Relaxed structures from a DFT study of the gas-phase reaction Al(CH3)3 + SiH(OSiH3)3 → AlH(CH3)2 + Si(CH3)(OSiH3)3; second reactant: a molecular model of a hydride, surface modeled: silica

They can include metastable forms and fragments. Learned potentials proposed many of the starting structures.

The products' complex (1 Al, 3 C, 19 H, 3 O and 4 Si atoms, singlet), relaxed in ωB97X-D3(BJ):
30
pbc="F F F"
Al 1.838 0.593 0.341
C -0.271 -2.465 0.869
H 0.804 -2.628 0.717
H -0.464 -2.364 1.948
H -0.82 -3.346 0.503
C 1.94 2.238 -0.731
H 1.195 2.248 -1.546
H 2.929 2.333 -1.212
H 1.791 3.154 -0.134
C 2.558 0.535 2.169
H 2.205 -0.351 2.726
H 2.296 1.426 2.767
H 3.661 0.48 2.159
Si 0.503 -1.288 -2.777
H 1.358 -0.108 -3.029
H -0.276 -1.596 -4.004
H 1.309 -2.475 -2.408
O -0.624 -0.961 -1.612
Si -0.841 -0.961 -0.015
H 1.946 -0.791 -0.483
O -0.115 0.412 0.648
Si -0.959 1.636 1.444
H -1.644 1.053 2.618
H -1.931 2.242 0.509
H 0.059 2.62 1.857
O -2.423 -0.682 0.268
Si -3.715 -0.32 -0.695
H -4.834 0.06 0.199
H -3.383 0.813 -1.594
H -4.09 -1.506 -1.502

The reactants' complex (1 Al, 3 C, 19 H, 3 O and 4 Si atoms, singlet), relaxed in ωB97X-D3(BJ):
30
pbc="F F F"
Al -0.699 1.714 -0.548
C 0.851 1.924 -1.75
H 0.952 1.099 -2.477
H 0.729 2.846 -2.347
H 1.819 2.022 -1.229
C -2.299 0.876 -1.347
H -2.131 -0.087 -1.86
H -2.659 1.571 -2.129
H -3.138 0.74 -0.645
C -1.034 3.106 0.809
H -0.126 3.616 1.176
H -1.682 3.893 0.383
H -1.573 2.713 1.691
Si 1.216 0.575 1.723
H 0.691 0.594 3.105
H 1.751 1.886 1.323
H 2.249 -0.476 1.57
O -0.052 0.215 0.664
Si -0.804 -1.281 0.597
H -2.242 -1.135 0.802
O -0.456 -1.986 -0.808
Si 0.716 -2.009 -1.972
H 1.051 -3.427 -2.245
H 0.199 -1.36 -3.197
H 1.918 -1.297 -1.474
O -0.147 -2.107 1.834
Si 0.976 -3.297 2.04
H 0.287 -4.594 2.241
H 1.789 -2.96 3.232
H 1.848 -3.373 0.84
